Relaxed structures from a DFT study of these cases:
- N on O's site near the interface of amorphous SiO2 on amorphous InGaZnO4 (model 2)
- N on O's site with added H near the interface of amorphous SiO2 on amorphous InGaZnO4 (model 2)

They can include metastable forms and reference structures, such as a clean host or a free molecule. Learned potentials proposed many of the starting structures, and made any amorphous part.

A periodic cell (Ga20In20NO149Si35Zn20, charge +3), relaxed in r2SCAN:
245
Lattice="11 0 0 0 11 0 0 0 26.7144" pbc="T T T"
In 0.005 9.018 0.038
In 8.426 5.789 0.075
Zn 9.046 1.153 0.212
O 7.021 1.458 0.172
O 3.54 9.022 0.158
Zn 10.778 3.508 0.546
O 7.271 3.952 0.543
O 6.732 6.892 0.753
Zn 5.894 0.149 0.888
O 6.785 9.46 0.91
O 9.739 10.534 1.001
Ga 2.567 10.486 1.078
Zn 2.675 7.534 1.212
O 9.747 7.796 1.276
Zn 2.408 2.524 1.662
O 3.962 6.219 1.703
O 4.251 0.036 1.768
O 9.629 2.423 1.837
O 1.457 9.152 1.811
O 1.084 4.074 1.95
O 1.643 0.829 2.141
O 9.118 5.317 2.094
In 8.485 9.192 2.242
Zn 10.737 6.546 2.305
Zn 10.603 0.679 2.409
In 7.914 3.424 2.553
In 5.735 6.64 2.582
O 1.483 6.808 2.987
O 3.47 3.254 3.054
In 2.832 5.205 3.151
O 6.643 1.986 3.363
Ga 4.587 10.233 3.418
O 7.476 7.623 3.463
In 0.019 3.528 3.627
O 6.776 5.05 3.635
Ga 1.638 8.577 3.618
O 8.969 10.76 3.554
O 3.541 8.74 3.738
Ga 8.514 5.976 3.808
O 6.375 10.14 3.785
Zn 4.857 2.363 3.981
Zn 1.955 0.81 4.189
O 0.205 1.615 4.274
Ga 7.376 0.628 4.394
O 9.177 4.032 4.387
O 4.457 6.221 4.439
O 10.05 6.767 4.438
O 3.875 0.599 4.453
O 0.929 9.987 4.618
O 1.536 4.581 5.048
Zn 10.146 0.074 5.113
Zn 6.896 8.643 5.131
Ga 5.78 5.121 5.312
Ga 3.732 7.689 5.448
O 8.654 1.245 5.645
O 4.634 3.6 5.622
O 1.787 7.763 5.593
Ga 2.8 3.565 6.042
In 0.318 6.221 5.983
O 5.035 8.966 6.016
O 6.186 0.915 6.188
O 6.702 6.731 6.157
O 2.424 1.762 6.326
O 8.269 9.477 6.254
In 4.308 0.04 6.45
In 9.079 3.153 6.356
O 7.124 4.201 6.376
Ga 1.114 9.462 6.459
O 10.993 10.955 6.908
O 9.643 5.196 7.045
Zn 6.135 2.668 7.142
O 3.965 6.651 7.053
Zn 7.826 0.28 7.258
Ga 7.835 5.758 7.251
O 2.689 9.918 7.279
Ga 0.922 1.439 7.4
O 10.842 2.909 7.539
Zn 5.569 7.675 7.518
O 10.928 8.443 7.643
Ga 9.074 8.768 7.701
O 2.729 4.058 7.828
O 7.995 2.17 8.086
O 1.074 6.158 8.194
Ga 2.93 5.846 8.277
O 4.459 0.638 8.55
Zn 10.974 4.538 8.547
O 8.569 7.155 8.458
Zn 3.315 2.454 8.766
O 5.395 3.045 8.883
O 6.783 5.437 8.909
O 8.311 10.007 8.907
O 1.672 1.331 9.118
O 5.412 8.666 9.096
In 3.62 9.79 9.148
Ga 0.757 7.875 9.232
O 2.56 7.989 9.66
Ga 8.479 2.603 9.765
Ga 5.393 4.579 9.886
O 3.924 5.741 9.871
Ga 8.226 5.962 9.889
O 9.887 1.504 10.206
O 9.21 4.37 10.154
Zn 9.668 10.609 10.163
In 5.227 1.427 10.382
In 6.942 9.014 10.399
Ga 0.639 1.969 10.464
O 0.095 6.439 10.516
O 0.075 9.225 10.531
O 3.793 2.997 10.74
O 0.904 3.78 10.814
O 3.438 10.734 11.033
O 7.246 2.163 11.105
Ga 3.696 7.172 11.117
O 8.068 7.204 11.204
O 5.98 10.709 11.335
Ga 2.602 4.053 11.595
O 6.038 4.887 11.607
N 10.698 6.417 11.716
O 8.523 9.884 11.691
In 1.584 10.144 11.737
O 5.378 7.914 11.848
Zn 10.303 4.407 11.9
O 0.841 1.087 12.067
O 2.79 5.838 12.285
O 2.838 8.417 12.303
In 9.653 8.309 12.369
In 7.43 0.5 12.609
Zn 6.876 3.482 12.612
In 4.441 9.79 12.727
In 6.748 6.476 12.793
O 2.571 3.455 13.34
Zn 1.689 7.247 13.317
O 8.143 4.752 13.458
O 0.414 8.825 13.518
O 6.097 2.041 13.564
O 10.38 3.539 13.647
O 8.981 0.846 13.829
O 2.383 10.564 13.786
In 0.986 2.086 13.855
O 8.352 7.487 13.859
O 5.696 10.635 14.14
In 3.418 5.049 14.31
O 5.251 6.194 14.342
Si 9.167 4.141 14.605
Si 1.173 9.879 14.587
Si 5.581 1.128 14.816
O 0.123 0.063 14.953
Si 9.479 0.059 15.119
O 2.163 6.573 15.123
O 8.904 9.562 15.189
O 4.083 1.529 15.26
O 8.308 3.077 15.446
Si 8.222 8.121 15.362
O 4.072 8.235 15.598
O 1.614 2.546 15.69
O 9.812 5.146 15.714
Si 5.316 7.197 15.662
O 6.631 8.096 15.658
O 1.562 9.034 15.889
O 6.566 1.265 16.095
Si 2.587 7.816 16.145
Si 3.114 2.433 16.18
O 3.862 3.989 16.174
O 9.148 0.807 16.492
Si 7.984 1.924 16.538
O 8.931 7.365 16.571
O 5.128 6.194 16.906
Si 9.388 5.908 17.11
Si 4.652 4.749 17.46
O 3.103 1.953 17.69
O 2.647 7.516 17.696
O 8.173 5.145 17.847
O 5.91 3.883 17.892
O 8.027 2.502 18.029
O 10.554 6.149 18.187
O 0.713 0.779 18.428
Si 7.405 3.898 18.541
O 3.62 4.883 18.656
Si 1.969 1.771 18.832
O 1.361 3.198 19.27
Si 2.592 7.93 19.278
O 9.844 9.767 19.274
O 3.007 9.464 19.52
Si 10.83 0.041 19.595
Si 10.851 6.553 19.75
O 1.114 7.552 19.768
O 2.862 1.094 19.997
O 7.417 3.942 20.14
O 3.627 7.036 20.111
Si 3.786 5.442 20.19
O 9.903 1.129 20.38
O 0.131 5.163 20.543
O 9.67 7.419 20.451
Si 9.265 8.983 20.624
O 0.945 10.499 20.65
Si 2.542 10.619 20.575
Si 1.242 3.985 20.684
O 5.259 5.209 20.717
O 7.673 9.039 20.977
O 2.657 4.695 21.053
Si 6.508 4.466 21.386
Si 9.368 0.582 21.821
O 0.956 2.85 21.796
O 7.746 0.532 21.913
O 9.799 9.969 21.857
O 3.162 10.525 22.033
Si 7.209 10.006 22.227
O 5.916 3.239 22.251
O 7.323 5.516 22.267
O 5.617 9.869 22.314
O 10.019 1.499 22.977
Si 4.397 10.622 23.044
Si 0.443 2.248 23.193
O 4.907 1.104 23.418
O 9.609 4.979 23.397
O 8.843 7.408 23.385
Si 8.263 5.892 23.521
Si 5.343 2.634 23.615
O 7.801 9.719 23.723
O 1.386 1.204 24.027
O 3.988 3.376 24.181
O 0.462 3.464 24.248
O 0.941 5.999 24.271
Si 8.86 8.682 24.383
O 3.903 9.927 24.41
Si 10.776 4.889 24.483
O 6.491 2.832 24.761
O 3.208 7.347 24.806
O 10.29 9.222 24.841
O 7.558 5.644 24.929
Si 2.055 6.361 25.385
Si 4.007 8.645 25.37
O 5.584 8.287 25.453
Si 1.227 1.245 25.646
Si 3.487 3.523 25.705
O 8.173 8.182 25.803
O 2.756 4.948 25.918
O 10.241 4.916 26.042
O 10.81 1.806 26.214
O 2.41 2.342 26.249
O 1.541 10.783 26.262
Si 6.391 2.915 26.374
Si 6.741 8.23 26.542
O 1.298 7.128 26.602
O 4.78 3.178 26.68

A periodic cell (Ga20In20NO149Si35Zn20, charge +4, net moment 1 μB), relaxed in r2SCAN:
245
Lattice="11 0 0 0 11 0 0 0 26.7144" pbc="T T T"
In 8.378 5.744 0.029
In 0.028 9.026 0.054
O 3.549 9.04 0.149
Zn 9.023 1.209 0.205
O 7.001 1.454 0.178
Zn 10.779 3.529 0.54
O 7.25 3.938 0.541
Zn 5.872 0.124 0.845
O 6.721 6.877 0.751
O 6.773 9.445 0.909
O 9.705 10.584 1.03
Ga 2.578 10.501 1.067
Zn 2.691 7.543 1.19
O 9.773 7.872 1.321
Zn 2.404 2.549 1.65
O 3.954 6.216 1.7
O 4.253 0.048 1.773
O 9.623 2.442 1.828
O 1.474 9.168 1.8
O 1.075 4.093 1.951
O 1.641 0.847 2.129
O 9.1 5.35 2.065
Zn 10.735 6.55 2.278
In 8.45 9.195 2.259
Zn 10.613 0.725 2.42
In 7.918 3.446 2.553
In 5.726 6.641 2.577
O 1.477 6.819 2.982
O 3.417 3.253 3.102
In 2.825 5.223 3.155
O 6.631 2.042 3.398
Ga 4.614 10.246 3.419
O 7.456 7.645 3.46
O 9.037 10.814 3.506
In 0.042 3.545 3.647
O 6.783 5.069 3.641
Ga 1.652 8.585 3.595
O 3.56 8.753 3.728
Ga 8.509 6.001 3.784
O 6.42 10.178 3.774
Zn 4.84 2.402 4.001
Zn 1.978 0.822 4.167
O 0.219 1.615 4.265
Ga 7.324 0.688 4.441
O 9.185 4.04 4.369
O 4.474 6.232 4.435
O 10.033 6.803 4.41
O 3.896 0.607 4.458
O 0.938 9.99 4.599
Zn 10.145 0.048 5.118
O 1.526 4.61 5.064
Zn 6.917 8.657 5.139
Ga 5.8 5.148 5.329
Ga 3.755 7.702 5.434
O 8.672 1.233 5.633
O 1.812 7.761 5.586
O 4.632 3.639 5.665
In 0.292 6.271 5.958
O 5.056 8.986 5.997
Ga 2.795 3.602 6.06
O 6.206 0.944 6.193
O 6.742 6.753 6.166
O 8.333 9.502 6.207
O 2.459 1.79 6.337
In 9.085 3.171 6.345
O 7.147 4.226 6.382
Ga 1.152 9.457 6.432
In 4.321 0.065 6.462
O 0.005 10.937 6.875
O 9.707 5.192 7.009
O 3.992 6.648 7.036
Zn 6.138 2.709 7.171
Ga 7.91 5.786 7.241
Zn 7.835 0.298 7.282
O 2.706 9.938 7.276
Ga 0.949 1.401 7.375
O 10.845 2.853 7.49
Zn 5.591 7.689 7.505
O 10.968 8.437 7.59
Ga 9.116 8.8 7.677
O 2.596 4.112 7.857
O 7.994 2.203 8.084
Ga 2.957 5.922 8.308
O 1.084 6.199 8.304
Zn 0.326 4.419 8.405
O 8.671 7.173 8.44
O 4.482 0.666 8.553
Zn 3.298 2.482 8.77
O 5.348 3.123 8.889
O 6.898 5.479 8.908
O 8.322 10.026 8.873
O 1.674 1.304 9.089
O 5.441 8.703 9.059
Ga 0.785 7.899 9.205
In 3.64 9.808 9.156
O 2.591 7.985 9.64
Ga 8.494 2.62 9.771
Ga 5.5 4.673 9.843
O 4 5.772 9.844
Ga 8.353 6.01 9.892
O 9.905 1.511 10.182
Zn 9.658 10.617 10.163
O 9.17 4.37 10.268
In 5.234 1.465 10.389
In 6.927 9.034 10.405
Ga 0.675 1.931 10.464
O 0.031 9.153 10.498
O 3.666 2.832 10.741
O 0.91 3.764 10.785
O 0.16 6.45 10.797
O 3.387 10.675 11.041
O 7.244 2.16 11.092
Ga 3.71 7.153 11.144
O 8.107 7.239 11.214
O 5.939 10.72 11.328
Ga 2.618 4.006 11.606
O 6.029 4.879 11.604
O 8.498 9.919 11.671
In 1.542 10.08 11.741
O 5.382 7.927 11.838
Zn 10.265 4.228 11.88
N 10.949 6.45 12.02
O 0.816 1.045 12.065
O 2.895 5.77 12.263
O 2.801 8.355 12.326
In 9.567 8.349 12.441
In 7.379 0.501 12.625
Zn 6.894 3.482 12.608
In 4.391 9.779 12.748
In 6.738 6.466 12.783
Zn 1.609 7.152 13.273
O 2.554 3.433 13.351
O 8.162 4.747 13.439
O 0.365 8.882 13.449
O 6.061 2.063 13.552
O 10.399 3.535 13.658
O 8.958 0.842 13.813
O 2.367 10.548 13.788
In 1.003 2.044 13.864
O 8.299 7.478 13.884
O 5.676 10.653 14.124
In 3.43 5.035 14.302
O 5.26 6.197 14.34
Si 9.174 4.148 14.607
Si 1.137 9.875 14.571
Si 5.553 1.146 14.81
O 0.103 0.07 14.953
Si 9.457 0.063 15.109
O 2.131 6.542 15.085
O 8.893 9.555 15.152
O 4.053 1.528 15.257
O 8.317 3.077 15.439
Si 8.181 8.133 15.387
O 4.028 8.224 15.56
O 1.591 2.535 15.703
O 9.801 5.169 15.706
Si 5.289 7.207 15.658
O 6.592 8.129 15.681
O 1.491 8.984 15.846
O 6.545 1.289 16.079
Si 2.544 7.789 16.108
Si 3.093 2.433 16.19
O 3.845 3.987 16.171
O 9.113 0.793 16.486
Si 7.968 1.93 16.532
O 8.902 7.378 16.584
O 5.093 6.203 16.898
Si 9.374 5.918 17.111
Si 4.635 4.753 17.455
O 3.095 1.956 17.7
O 2.612 7.511 17.664
O 8.162 5.147 17.839
O 5.901 3.893 17.874
O 8.014 2.506 18.022
O 10.54 6.161 18.186
O 0.697 0.789 18.434
Si 7.39 3.902 18.532
O 3.608 4.877 18.655
Si 1.957 1.776 18.84
Si 2.574 7.935 19.246
O 1.353 3.205 19.275
O 9.823 9.777 19.282
O 2.982 9.472 19.487
Si 10.814 0.048 19.599
Si 10.84 6.561 19.75
O 1.104 7.556 19.759
O 2.844 1.094 20.008
O 7.399 3.949 20.13
O 3.62 7.05 20.074
Si 3.774 5.457 20.181
O 9.892 1.134 20.391
O 0.116 5.17 20.543
O 9.664 7.426 20.461
Si 9.257 8.989 20.632
O 0.927 10.495 20.649
Si 2.525 10.611 20.563
Si 1.234 4 20.683
O 5.246 5.231 20.715
O 7.665 9.04 20.989
O 2.644 4.719 21.052
Si 6.502 4.494 21.373
Si 9.36 0.586 21.832
O 0.952 2.869 21.802
O 7.739 0.536 21.939
O 9.786 9.971 21.874
O 3.144 10.496 22.023
O 7.336 5.556 22.227
Si 7.197 10.009 22.232
O 5.92 3.279 22.263
O 5.607 9.877 22.312
O 10.014 1.507 22.987
Si 4.381 10.632 23.024
Si 0.437 2.258 23.191
O 4.871 1.126 23.377
O 9.6 4.973 23.389
O 8.881 7.411 23.41
Si 8.263 5.9 23.496
Si 5.324 2.647 23.601
O 7.771 9.703 23.737
O 1.379 1.211 24.029
O 3.973 3.39 24.181
O 0.459 3.469 24.258
O 0.924 6.013 24.271
Si 8.842 8.688 24.397
O 3.909 9.95 24.411
Si 10.767 4.894 24.474
O 6.463 2.814 24.765
O 3.193 7.364 24.804
O 7.523 5.641 24.886
O 10.252 9.283 24.887
Si 2.044 6.372 25.377
O 5.58 8.281 25.448
Si 4.007 8.659 25.354
Si 1.21 1.254 25.643
Si 3.468 3.534 25.699
O 8.173 8.159 25.817
O 2.74 4.961 25.919
O 10.225 4.926 26.035
O 10.795 1.813 26.221
O 2.39 2.353 26.254
O 1.521 10.791 26.268
Si 6.36 2.905 26.373
Si 6.732 8.214 26.538
O 1.291 7.141 26.601
O 4.754 3.182 26.689

A periodic cell (Ga20In20NO149Si35Zn20, charge +3, net moment 2 μB), relaxed in r2SCAN:
245
Lattice="11 0 0 0 11 0 0 0 26.7144" pbc="T T T"
In 8.37 5.764 0.021
O 3.537 9.033 0.13
Zn 9.024 1.145 0.192
O 6.998 1.438 0.187
Zn 10.783 3.504 0.502
O 7.244 3.93 0.525
O 6.683 6.874 0.73
Zn 5.863 0.124 0.893
O 6.763 9.445 0.882
O 9.719 10.536 0.973
Ga 2.55 10.473 1.064
Zn 2.669 7.553 1.159
O 9.716 7.822 1.23
Zn 2.439 2.492 1.652
O 3.901 6.237 1.703
O 4.223 0.024 1.781
O 9.642 2.434 1.848
O 1.463 9.107 1.791
O 1.101 4.051 1.907
O 9.081 5.33 2.025
O 1.617 0.812 2.117
Zn 10.718 6.561 2.201
In 8.465 9.21 2.224
Zn 10.573 0.638 2.403
In 7.902 3.443 2.534
In 5.675 6.676 2.571
O 3.508 3.255 3.017
In 2.804 5.182 3.128
O 1.381 6.756 3.107
O 6.644 2.031 3.389
O 7.389 7.669 3.415
Ga 4.574 10.244 3.447
In 10.993 3.43 3.53
O 8.956 10.767 3.54
O 6.76 5.078 3.612
Ga 1.642 8.563 3.596
Ga 8.453 6.035 3.7
O 3.539 8.728 3.729
O 6.367 10.189 3.783
Zn 4.855 2.385 4.021
Zn 1.946 0.758 4.143
O 0.226 1.581 4.307
O 9.221 4.091 4.338
O 9.909 6.951 4.294
Ga 7.389 0.659 4.393
O 4.453 6.228 4.449
O 3.85 0.617 4.468
O 0.959 9.956 4.614
O 1.551 4.544 4.981
Zn 10.124 0.038 5.126
Zn 6.915 8.683 5.129
Ga 5.814 5.162 5.319
Ga 3.734 7.695 5.457
O 8.658 1.278 5.644
In 0.282 6.213 5.583
O 1.782 7.726 5.623
O 4.648 3.659 5.657
O 5.041 8.988 5.983
Ga 2.815 3.632 6.074
O 6.19 0.961 6.206
O 6.726 6.763 6.175
O 8.334 9.49 6.224
In 9.101 3.187 6.307
O 2.516 1.835 6.448
O 7.191 4.256 6.365
In 4.316 0.091 6.476
Ga 1.149 9.454 6.468
O 9.794 5.275 6.891
O 0.022 10.948 6.897
O 3.924 6.705 7.096
Zn 6.174 2.725 7.165
Ga 7.95 5.822 7.221
Zn 7.842 0.322 7.26
O 2.724 9.933 7.28
Ga 0.939 1.431 7.386
O 10.842 2.9 7.48
Zn 5.569 7.713 7.502
O 0.009 8.45 7.662
Ga 9.155 8.805 7.682
O 2.541 4.207 7.835
O 8.002 2.244 8.105
Zn 0.266 4.55 8.27
Ga 2.909 5.973 8.395
O 8.705 7.168 8.434
O 4.483 0.699 8.572
Zn 3.276 2.539 8.748
O 5.318 3.183 8.844
O 1.081 6.169 8.838
O 6.956 5.457 8.897
O 8.344 10.046 8.861
O 5.449 8.748 9.046
O 1.674 1.34 9.103
In 3.649 9.857 9.175
Ga 0.795 7.953 9.288
O 2.602 8.093 9.741
Ga 8.517 2.687 9.776
Ga 5.52 4.715 9.829
O 4.06 5.855 9.851
Ga 8.367 6.042 9.914
Zn 9.664 10.687 10.127
O 9.916 1.57 10.204
O 9.203 4.416 10.309
In 5.261 1.526 10.358
In 6.928 9.095 10.383
Ga 0.696 1.944 10.497
O 0.019 9.216 10.521
O 3.7 2.882 10.731
O 0.949 3.734 10.908
O 7.254 2.214 11.096
O 3.386 10.694 11.08
Ga 3.731 7.188 11.182
O 8.058 7.312 11.188
O 5.939 10.778 11.316
O 10.762 6.769 11.474
O 6.08 4.918 11.591
O 8.493 9.998 11.639
Ga 2.65 4.008 11.654
In 1.558 10.063 11.767
Zn 10.311 4.195 11.926
O 5.39 7.983 11.86
O 0.807 1.016 12.084
O 3.014 5.757 12.298
O 2.814 8.35 12.41
In 9.567 8.443 12.388
N 0.141 6.073 12.457
In 7.383 0.552 12.614
Zn 6.913 3.522 12.62
In 6.758 6.513 12.77
In 4.406 9.81 12.752
O 2.612 3.413 13.395
Zn 1.67 7.121 13.364
O 8.194 4.754 13.473
O 0.362 8.873 13.462
O 6.087 2.101 13.589
O 10.37 3.412 13.695
O 2.364 10.566 13.822
O 8.939 0.798 13.853
In 1.044 2.015 13.876
O 8.341 7.523 13.852
O 5.701 10.672 14.12
In 3.508 5.021 14.313
O 5.316 6.207 14.354
Si 9.186 4.099 14.626
Si 1.139 9.859 14.584
Si 5.576 1.154 14.822
O 0.114 0.055 14.989
Si 9.47 0.049 15.147
O 2.216 6.507 15.154
O 8.94 9.537 15.241
O 4.073 1.517 15.273
Si 8.228 8.112 15.382
O 8.277 3.077 15.471
O 4.079 8.235 15.598
O 1.611 2.52 15.723
O 9.855 5.089 15.734
Si 5.333 7.209 15.673
O 6.642 8.12 15.693
O 1.52 8.952 15.844
O 6.55 1.26 16.11
Si 2.597 7.785 16.137
Si 3.115 2.428 16.199
O 3.885 3.974 16.185
O 9.133 0.802 16.515
Si 7.967 1.915 16.556
O 8.934 7.307 16.555
O 5.129 6.196 16.908
Si 9.415 5.865 17.111
Si 4.656 4.752 17.468
O 3.117 1.958 17.714
O 2.654 7.526 17.697
O 5.914 3.897 17.915
O 8.205 5.113 17.867
O 8.008 2.477 18.052
O 10.578 6.141 18.183
O 0.705 0.783 18.416
Si 7.41 3.883 18.556
O 3.605 4.89 18.648
Si 1.959 1.776 18.831
O 9.825 9.77 19.248
O 1.344 3.203 19.263
Si 2.592 7.931 19.276
O 3.002 9.468 19.516
Si 10.812 0.041 19.573
Si 10.852 6.553 19.745
O 1.115 7.552 19.771
O 2.834 1.098 20.01
O 3.623 7.037 20.115
O 7.42 3.923 20.154
Si 3.772 5.441 20.183
O 9.886 1.128 20.361
O 9.662 7.42 20.429
O 0.121 5.166 20.55
Si 9.248 8.981 20.597
O 0.92 10.487 20.628
Si 2.516 10.616 20.567
Si 1.229 3.985 20.679
O 5.246 5.189 20.698
O 7.654 9.033 20.943
O 2.645 4.694 21.049
Si 6.496 4.46 21.378
Si 9.345 0.577 21.798
O 0.942 2.846 21.787
O 9.774 9.964 21.834
O 7.723 0.525 21.89
O 3.123 10.513 22.029
O 7.302 5.533 22.236
Si 7.183 9.998 22.192
O 5.912 3.242 22.257
O 5.589 9.866 22.269
O 9.995 1.493 22.957
Si 4.376 10.613 23.015
Si 0.419 2.238 23.177
O 4.883 1.095 23.389
O 9.583 4.963 23.371
O 8.838 7.396 23.364
Si 8.242 5.887 23.492
Si 5.326 2.619 23.604
O 7.761 9.698 23.691
O 1.357 1.19 24.013
O 3.971 3.363 24.17
O 0.439 3.453 24.235
O 0.916 5.989 24.257
Si 8.831 8.674 24.354
O 3.89 9.917 24.384
Si 10.748 4.879 24.457
O 6.466 2.791 24.761
O 3.174 7.338 24.804
O 10.252 9.237 24.808
O 7.515 5.625 24.885
Si 3.992 8.637 25.34
Si 2.026 6.342 25.374
O 5.563 8.267 25.424
Si 1.2 1.228 25.63
Si 3.462 3.504 25.69
O 8.144 8.16 25.773
O 2.731 4.93 25.904
O 10.211 4.907 26.016
O 10.785 1.796 26.198
O 2.388 2.318 26.232
O 1.511 10.765 26.25
Si 6.361 2.886 26.371
Si 6.716 8.213 26.518
O 1.267 7.101 26.601
O 4.75 3.156 26.674
In 10.965 9.031 26.709

A periodic cell (Ga20In20NO149Si35Zn20, charge +1), relaxed in r2SCAN:
245
Lattice="11 0 0 0 11 0 0 0 26.7144" pbc="T T T"
O 7.019 1.428 0.143
In 8.42 5.77 0.09
In 0.023 9.007 0.064
O 3.542 9.025 0.148
Zn 9.053 1.129 0.228
O 7.273 3.927 0.529
Zn 10.752 3.491 0.609
O 6.725 6.886 0.758
Zn 5.921 0.148 0.946
O 6.819 9.457 0.919
O 9.769 10.516 0.997
Ga 2.575 10.494 1.097
Zn 2.702 7.534 1.238
O 9.764 7.775 1.294
Zn 2.383 2.538 1.717
O 3.998 6.222 1.725
O 4.266 0.015 1.781
O 9.575 2.381 1.795
O 1.474 9.152 1.818
O 1.047 4.062 2.011
O 1.657 0.829 2.146
O 9.098 5.307 2.101
Zn 10.746 6.524 2.342
In 8.519 9.189 2.263
Zn 10.595 0.696 2.434
In 7.927 3.421 2.571
In 5.769 6.633 2.621
O 3.518 3.289 3.027
O 1.52 6.812 2.958
In 2.871 5.227 3.2
O 6.637 1.977 3.34
Ga 4.604 10.231 3.446
O 7.51 7.614 3.492
Ga 1.661 8.569 3.633
O 8.97 10.761 3.551
O 6.797 5.046 3.695
O 3.567 8.729 3.721
In 0.087 3.574 3.781
O 6.396 10.144 3.787
Ga 8.54 5.954 3.851
Zn 4.867 2.382 4.011
Zn 1.952 0.799 4.223
O 0.196 1.605 4.25
Ga 7.394 0.639 4.393
O 9.174 4.027 4.395
O 10.113 6.714 4.433
O 3.889 0.61 4.452
O 4.508 6.235 4.456
O 0.958 9.982 4.627
Zn 10.129 0.061 5.139
O 1.572 4.619 5.079
Zn 6.939 8.652 5.159
Ga 5.803 5.144 5.395
Ga 3.758 7.694 5.453
O 8.651 1.285 5.633
O 4.638 3.613 5.63
O 1.832 7.752 5.576
O 5.056 8.985 5.987
Ga 2.81 3.575 6.084
In 0.297 6.308 6.115
O 6.191 0.944 6.199
O 8.358 9.491 6.209
O 2.397 1.768 6.281
O 6.748 6.755 6.255
In 9.03 3.188 6.385
In 4.322 0.076 6.461
O 7.095 4.244 6.493
Ga 1.142 9.455 6.473
O 10.994 10.922 6.93
O 4.002 6.622 7.033
O 9.631 5.232 7.059
Zn 6.129 2.669 7.237
Zn 7.845 0.302 7.251
O 2.723 9.941 7.255
Ga 0.906 1.435 7.386
O 10.866 2.935 7.422
Ga 7.861 5.802 7.421
Zn 5.556 7.726 7.517
O 0.003 8.331 7.565
Ga 9.176 8.822 7.678
O 2.767 4.075 7.851
O 7.991 2.171 8.097
Ga 2.964 5.879 8.318
O 1.068 6.088 8.277
O 4.458 0.706 8.546
O 8.664 7.266 8.527
Zn 10.942 4.476 8.591
Zn 3.302 2.487 8.823
O 8.339 10.064 8.844
O 5.412 3.13 8.982
O 5.431 8.77 9.043
O 1.649 1.36 9.09
O 7.122 5.427 9.138
In 3.605 9.83 9.148
Ga 0.819 7.793 9.331
O 2.691 7.908 9.498
Ga 8.533 2.634 9.755
O 4.063 5.741 9.831
Ga 5.609 4.701 9.899
O 9.402 4.298 10.022
Ga 8.69 6.141 10.062
Zn 9.737 10.615 10.088
O 9.925 1.508 10.164
O 0.24 9.4 10.24
In 6.971 9.049 10.335
In 5.241 1.455 10.408
Ga 0.664 2.002 10.474
O 3.635 2.743 10.797
O 0.976 3.802 10.842
O 0.635 6.785 10.984
O 3.437 10.747 11.02
O 7.296 2.202 11.102
Ga 3.708 7.177 11.058
O 7.759 7.273 11.219
O 6.003 10.714 11.312
N 10.246 6.496 11.412
Ga 2.687 4.027 11.606
O 8.604 9.898 11.635
O 5.843 4.815 11.738
In 1.547 10.163 11.686
Zn 10.422 4.574 11.844
O 5.274 7.949 11.866
O 0.818 1.104 12.073
O 2.944 5.797 12.246
O 2.763 8.423 12.18
In 9.453 8.187 12.425
In 7.487 0.507 12.52
Zn 6.874 3.472 12.634
In 4.38 9.77 12.705
In 6.585 6.477 12.782
Zn 1.501 7.16 12.9
O 2.542 3.488 13.377
O 0.309 8.815 13.395
O 6.093 1.974 13.505
O 8.055 4.79 13.48
O 10.354 3.629 13.599
In 0.93 2.147 13.821
O 2.334 10.491 13.755
O 8.924 0.881 13.85
O 8.119 7.519 13.939
O 5.61 10.585 14.155
In 3.376 5.135 14.269
O 5.22 6.237 14.431
Si 1.078 9.818 14.492
Si 9.131 4.194 14.564
Si 5.563 1.093 14.77
O 0.067 0.028 14.895
O 2.03 6.595 14.956
Si 9.442 0.059 15.108
O 4.083 1.565 15.228
O 8.805 9.586 15.213
O 8.325 3.103 15.436
Si 8.08 8.17 15.427
O 3.943 8.232 15.617
O 1.56 2.483 15.684
O 9.759 5.204 15.689
Si 5.221 7.247 15.737
O 6.514 8.177 15.841
O 1.403 8.996 15.83
O 6.566 1.262 16.043
Si 2.427 7.774 16.034
Si 3.078 2.441 16.127
O 3.777 4.021 16.153
O 9.149 0.825 16.487
Si 7.974 1.933 16.495
O 8.847 7.402 16.603
O 5.017 6.231 16.977
Si 9.33 5.938 17.088
Si 4.591 4.741 17.433
O 3.09 1.965 17.649
O 2.457 7.434 17.599
O 5.881 3.883 17.791
O 8.136 5.154 17.843
O 7.986 2.504 17.999
O 10.504 6.159 18.17
O 0.705 0.776 18.417
Si 7.349 3.897 18.49
O 3.622 4.782 18.692
Si 1.977 1.759 18.798
Si 2.523 7.886 19.164
O 1.369 3.175 19.278
O 9.844 9.761 19.274
O 2.936 9.428 19.398
Si 10.83 0.038 19.584
Si 10.812 6.526 19.733
O 1.092 7.502 19.782
O 2.881 1.05 19.941
O 3.618 7.031 19.967
O 7.307 3.943 20.092
Si 3.76 5.447 20.177
O 9.909 1.121 20.382
O 0.071 5.12 20.511
O 9.652 7.409 20.451
Si 2.548 10.571 20.5
Si 9.271 8.977 20.626
O 0.951 10.492 20.633
Si 1.22 3.98 20.677
O 5.204 5.261 20.802
O 2.6 4.755 21.049
O 7.684 9.042 20.989
Si 6.466 4.462 21.384
Si 9.388 0.573 21.828
O 0.969 2.846 21.799
O 7.767 0.526 21.933
O 9.818 9.96 21.855
O 3.209 10.436 21.939
O 5.879 3.223 22.237
O 7.348 5.458 22.263
O 5.652 9.849 22.346
Si 7.239 9.998 22.255
O 10.043 1.492 22.979
Si 4.389 10.588 23.012
Si 0.465 2.245 23.204
O 4.853 1.09 23.369
O 9.632 4.972 23.413
O 8.82 7.386 23.376
Si 8.268 5.86 23.529
Si 5.315 2.611 23.605
O 7.85 9.714 23.74
O 1.405 1.2 24.034
O 3.971 3.359 24.184
O 0.486 3.463 24.249
O 0.957 5.99 24.294
Si 8.883 8.643 24.398
O 3.874 9.895 24.369
Si 10.791 4.881 24.51
O 6.473 2.791 24.74
O 3.239 7.324 24.812
O 10.323 9.146 24.848
O 7.562 5.61 24.931
Si 2.077 6.354 25.404
Si 4.014 8.642 25.37
O 5.601 8.321 25.457
Si 1.235 1.245 25.662
Si 3.49 3.508 25.719
O 8.178 8.15 25.808
O 2.776 4.941 25.931
O 10.25 4.897 26.061
O 10.817 1.808 26.206
O 2.412 2.341 26.26
O 1.56 10.783 26.264
Si 6.398 2.889 26.362
O 1.329 7.126 26.613
Si 6.751 8.229 26.557
O 4.791 3.161 26.671
